Relaxed structures: F-43m ZnTe(111)A on Immm CsO(010)

4 cells of ZnTe(111)A on 2 of CsO(010), with [1-10] along [100]; the film is strained by +0.4% and −0.5% in the plane and +0.1% along its normal. The learned potential PET-MAD placed the film on the substrate, for up to three pairs of terminations. DFT then relaxed up to 6 Å on each side of the interface, with the rest of the substrate held and the rest of the film rigid, and the same atoms of each slab alone.

The interface (24 Cs, 24 O, 28 Te and 28 Zn atoms), relaxed in r2SCAN+rVV10:
104
Lattice="-8.5614 0 0 -4.2807 -7.4847 0 0 0 56" pbc="T T F"
O -8.564 -7.478 6.953
O -4.283 -7.478 6.953
Cs -10.707 -5.69 7.499
Cs -6.426 -5.69 7.499
Cs -6.421 -1.786 7.491
Cs -2.14 -1.786 7.491
O -8.562 -0.004 8.456
O -4.281 -0.004 8.456
O -6.422 -3.743 9.986
O -2.142 -3.743 9.986
Cs -8.56 -5.585 10.767
Cs -4.279 -5.585 10.767
Cs -8.566 -1.895 10.766
Cs -4.285 -1.895 10.766
O -6.421 -3.742 11.497
O -2.14 -3.742 11.497
O -4.281 0 13.182
O 0 0 13.182
Cs -10.702 -5.622 13.936
Cs -6.421 -5.622 13.936
Cs -6.421 -1.863 13.936
Cs -2.14 -1.863 13.936
O -4.281 0 14.689
O 0 0 14.689
O -6.421 -3.742 16.374
O -2.14 -3.742 16.374
Cs -8.561 -5.605 17.128
Cs -4.281 -5.605 17.128
Cs -8.561 -1.88 17.128
Cs -4.281 -1.88 17.128
O -6.421 -3.742 17.881
O -2.14 -3.742 17.881
O -4.283 -7.477 19.583
O -4.286 -0.014 19.589
Cs -10.679 -5.622 20.299
Cs -6.436 -5.624 20.305
Cs -6.433 -1.842 20.348
Cs -2.14 -1.841 20.345
O -8.564 -7.465 21.084
O -4.279 -7.433 21.078
O -6.483 -3.576 22.776
O -2.167 -3.546 22.759
Cs -4.213 -5.62 23.45
Cs -8.493 -5.688 23.562
Cs -8.595 -1.875 23.601
Cs -4.322 -1.898 23.61
O -10.63 -3.934 24.193
O -6.325 -3.932 24.215
Zn -6.643 -3.248 26.102
Zn -2.109 -3.24 26.099
Te -6.337 -0.644 26.644
Te -2.378 -0.654 26.657
Zn -4.36 -7.039 26.822
Te -8.663 -4.6 26.948
Te -4.373 -4.416 26.962
Zn -6.476 -0.648 29.338
Zn -2.243 -0.65 29.349
Zn -8.648 -4.328 29.503
Zn -4.364 -4.387 29.588
Te -10.766 -5.663 30.348
Te -6.524 -5.661 30.347
Te -4.359 -1.876 30.327
Te -8.636 -1.838 30.31
Zn -10.789 -5.648 32.965
Zn -6.508 -5.648 32.965
Zn -8.648 -1.905 32.965
Zn -4.368 -1.905 32.965
Te -8.648 -6.905 33.846
Te -4.368 -6.905 33.846
Te -6.508 -3.163 33.846
Te -2.227 -3.163 33.846
Zn -8.648 -6.895 36.482
Zn -4.368 -6.895 36.482
Zn -6.508 -3.153 36.482
Zn -2.227 -3.153 36.482
Te -8.648 -4.41 37.363
Te -4.368 -4.41 37.363
Te -6.508 -0.668 37.363
Te -2.227 -0.668 37.363
Zn -8.648 -4.4 39.999
Zn -4.368 -4.4 39.999
Zn -6.508 -0.658 39.999
Zn -2.227 -0.658 39.999
Te -10.789 -5.658 40.88
Te -6.508 -5.658 40.88
Te -8.648 -1.916 40.88
Te -4.368 -1.916 40.88
Zn -10.789 -5.648 43.516
Zn -6.508 -5.648 43.516
Zn -8.648 -1.905 43.516
Zn -4.368 -1.905 43.516
Te -6.507 -3.168 44.13
Te -8.645 -6.906 44.451
Te -4.37 -6.902 44.46
Te -2.225 -3.157 44.458
Zn -6.455 -3.241 46.613
Zn -8.491 -7.003 47.143
Zn -4.508 -6.973 47.147
Zn -2.196 -3.03 47.148
Te -6.5 -0.764 47.908
Te -8.576 -4.408 47.96
Te -4.41 -4.38 47.972
Te -2.209 -0.693 48.262
Zn -6.522 -3.139 49.047

The strained slab of F-43m ZnTe(111)A alone (28 Te and 28 Zn atoms), relaxed in r2SCAN+rVV10:
56
Lattice="-8.5614 0 0 -4.2807 -7.4847 0 0 0 35.84" pbc="T T F"
Zn -4.359 -7.044 6.769
Te -8.65 -4.585 6.785
Te -4.373 -4.374 6.836
Zn -6.663 -3.01 6.769
Zn -2.087 -3.032 6.77
Te -6.28 -0.499 6.789
Te -2.425 -0.522 6.79
Zn -8.641 -4.387 9.433
Zn -6.487 -0.627 9.434
Zn -2.228 -0.631 9.435
Zn -4.362 -4.378 9.516
Te -8.634 -1.888 10.338
Te -10.773 -5.633 10.367
Te -6.505 -5.636 10.368
Te -4.356 -1.885 10.368
Zn -10.775 -5.644 12.992
Zn -6.495 -5.644 12.992
Zn -8.635 -1.901 12.992
Zn -4.354 -1.901 12.992
Te -8.635 -6.901 13.874
Te -4.354 -6.901 13.874
Te -6.494 -3.159 13.874
Te -2.214 -3.159 13.874
Zn -8.635 -6.891 16.509
Zn -4.354 -6.891 16.509
Zn -6.495 -3.149 16.509
Zn -2.214 -3.149 16.509
Te -8.635 -4.406 17.391
Te -4.354 -4.406 17.391
Te -6.494 -0.664 17.391
Te -2.214 -0.664 17.391
Zn -8.635 -4.396 20.026
Zn -4.354 -4.396 20.026
Zn -6.495 -0.654 20.026
Zn -2.214 -0.654 20.026
Te -10.775 -5.654 20.907
Te -6.494 -5.654 20.907
Te -8.635 -1.911 20.907
Te -4.354 -1.911 20.907
Zn -10.775 -5.644 23.543
Zn -6.495 -5.644 23.543
Zn -8.635 -1.901 23.543
Zn -4.354 -1.901 23.543
Te -6.494 -3.164 24.158
Te -8.631 -6.902 24.478
Te -4.356 -6.898 24.488
Te -2.212 -3.153 24.485
Zn -6.442 -3.237 26.64
Zn -8.478 -6.999 27.17
Zn -4.495 -6.968 27.175
Zn -2.183 -3.025 27.175
Te -6.486 -0.759 27.936
Te -8.562 -4.404 27.987
Te -4.397 -4.376 28
Te -2.196 -0.688 28.289
Zn -6.509 -3.135 29.074

The interface (24 Cs, 24 O, 28 Te and 28 Zn atoms), relaxed in r2SCAN+rVV10:
104
Lattice="-8.5614 0 0 -4.2807 -7.4847 0 0 0 57.6" pbc="T T F"
O -8.564 -7.478 7.015
O -4.283 -7.478 7.015
Cs -10.707 -5.69 7.56
Cs -6.426 -5.69 7.56
Cs -6.421 -1.786 7.552
Cs -2.14 -1.786 7.552
O -8.562 -0.004 8.518
O -4.281 -0.004 8.518
O -6.422 -3.743 10.048
O -2.142 -3.743 10.048
Cs -8.56 -5.585 10.829
Cs -4.279 -5.585 10.829
Cs -8.566 -1.895 10.827
Cs -4.285 -1.895 10.827
O -6.421 -3.742 11.559
O -2.14 -3.742 11.559
O -4.281 0 13.244
O 0 0 13.244
Cs -10.702 -5.622 13.997
Cs -6.421 -5.622 13.997
Cs -6.421 -1.863 13.997
Cs -2.14 -1.863 13.997
O -4.281 0 14.751
O 0 0 14.751
O -6.421 -3.742 16.436
O -2.14 -3.742 16.436
Cs -8.561 -5.605 17.189
Cs -4.281 -5.605 17.189
Cs -8.561 -1.88 17.189
Cs -4.281 -1.88 17.189
O -6.421 -3.742 17.942
O -2.14 -3.742 17.942
O -8.566 -0.069 19.642
O -4.291 -0.068 19.643
Cs -10.708 -5.687 20.374
Cs -6.428 -5.692 20.374
Cs -6.433 -1.915 20.397
Cs -2.148 -1.911 20.402
O -8.566 -0.043 21.128
O -4.292 -0.046 21.129
O -6.447 -3.861 22.689
O -10.7 -3.838 22.692
Cs -8.572 -5.671 23.637
Cs -4.3 -5.665 23.632
Cs -4.295 -2.067 23.64
Cs -8.571 -2.052 23.658
O -10.708 -3.859 24.164
O -6.442 -3.853 24.162
Te -2.189 -0.143 26.21
Zn -7.028 -5.853 28.03
Zn -1.024 -1.541 28.071
Te -7.542 -3.258 28.935
Zn -5.344 -1.964 28.993
Zn -11.514 -5.589 29.161
Te -9.312 -6.882 29.273
Te -2.992 -3.031 29.284
Te -5.101 -6.837 29.582
Zn -7.302 -3.134 31.772
Zn -9.421 -6.855 31.953
Zn -2.993 -3.122 31.959
Zn -5.132 -6.855 32.147
Te -9.419 -4.374 32.84
Te -5.139 -4.374 32.84
Te -7.279 -0.632 32.84
Te -2.998 -0.632 32.84
Zn -9.419 -4.364 35.475
Zn -5.139 -4.364 35.475
Zn -7.279 -0.622 35.475
Zn -2.998 -0.622 35.475
Te -11.56 -5.622 36.357
Te -7.279 -5.622 36.357
Te -9.419 -1.879 36.357
Te -5.139 -1.879 36.357
Zn -11.56 -5.611 38.992
Zn -7.279 -5.611 38.992
Zn -9.419 -1.869 38.992
Zn -5.139 -1.869 38.992
Te -9.419 -6.869 39.874
Te -5.139 -6.869 39.874
Te -7.279 -3.127 39.874
Te -2.998 -3.127 39.874
Zn -9.419 -6.859 42.509
Zn -5.139 -6.859 42.509
Zn -7.279 -3.116 42.509
Zn -2.998 -3.116 42.509
Te -9.419 -4.374 43.39
Te -5.139 -4.374 43.39
Te -7.279 -0.632 43.39
Te -2.998 -0.632 43.39
Zn -9.418 -4.38 46.018
Zn -5.138 -4.36 46.025
Zn -7.26 -0.646 46.025
Zn -3.011 -0.646 46.025
Te -11.571 -5.642 46.91
Te -7.264 -5.643 46.909
Te -9.416 -1.879 46.912
Te -5.134 -1.892 46.877
Zn -11.062 -5.352 49.468
Zn -7.76 -5.353 49.47
Zn -9.409 -2.476 49.466
Zn -5.128 -1.893 49.502
Te -9.411 -6.946 50.616
Te -7.215 -3.124 50.619
Te -3.039 -3.123 50.618

The strained slab of F-43m ZnTe(111)A alone (28 Te and 28 Zn atoms), relaxed in r2SCAN+rVV10:
56
Lattice="-8.5614 0 0 -4.2807 -7.4847 0 0 0 38.4" pbc="T T F"
Te -2.181 -0.146 6.951
Zn -7.029 -5.961 8.826
Zn -1.018 -1.468 8.83
Te -7.527 -3.256 9.766
Zn -5.328 -1.962 9.754
Zn -11.516 -5.563 9.972
Te -9.324 -6.878 10.083
Te -2.97 -3.008 10.084
Te -5.085 -6.824 10.411
Zn -7.345 -3.16 12.564
Zn -9.446 -6.872 12.744
Zn -3.02 -3.139 12.744
Zn -5.162 -6.875 12.955
Te -9.448 -4.393 13.638
Te -5.167 -4.393 13.638
Te -7.307 -0.65 13.638
Te -3.027 -0.65 13.638
Zn -9.448 -4.383 16.273
Zn -5.167 -4.383 16.273
Zn -7.307 -0.64 16.273
Zn -3.027 -0.64 16.273
Te -11.588 -5.64 17.155
Te -7.307 -5.64 17.155
Te -9.448 -1.898 17.155
Te -5.167 -1.898 17.155
Zn -11.588 -5.63 19.79
Zn -7.308 -5.63 19.79
Zn -9.448 -1.888 19.79
Zn -5.167 -1.888 19.79
Te -9.448 -6.888 20.672
Te -5.167 -6.888 20.672
Te -7.308 -3.145 20.672
Te -3.027 -3.145 20.672
Zn -9.448 -6.877 23.307
Zn -5.167 -6.877 23.307
Zn -7.307 -3.135 23.307
Zn -3.027 -3.135 23.307
Te -9.448 -4.393 24.188
Te -5.167 -4.393 24.188
Te -7.307 -0.65 24.188
Te -3.027 -0.65 24.188
Zn -9.447 -4.398 26.816
Zn -5.166 -4.378 26.823
Zn -7.289 -0.664 26.823
Zn -3.039 -0.664 26.823
Te -11.6 -5.661 27.708
Te -7.293 -5.661 27.707
Te -9.445 -1.897 27.71
Te -5.163 -1.911 27.675
Zn -11.09 -5.371 30.266
Zn -7.788 -5.372 30.268
Zn -9.438 -2.494 30.264
Zn -5.157 -1.911 30.3
Te -9.439 -6.964 31.414
Te -7.244 -3.143 31.417
Te -3.067 -3.142 31.416
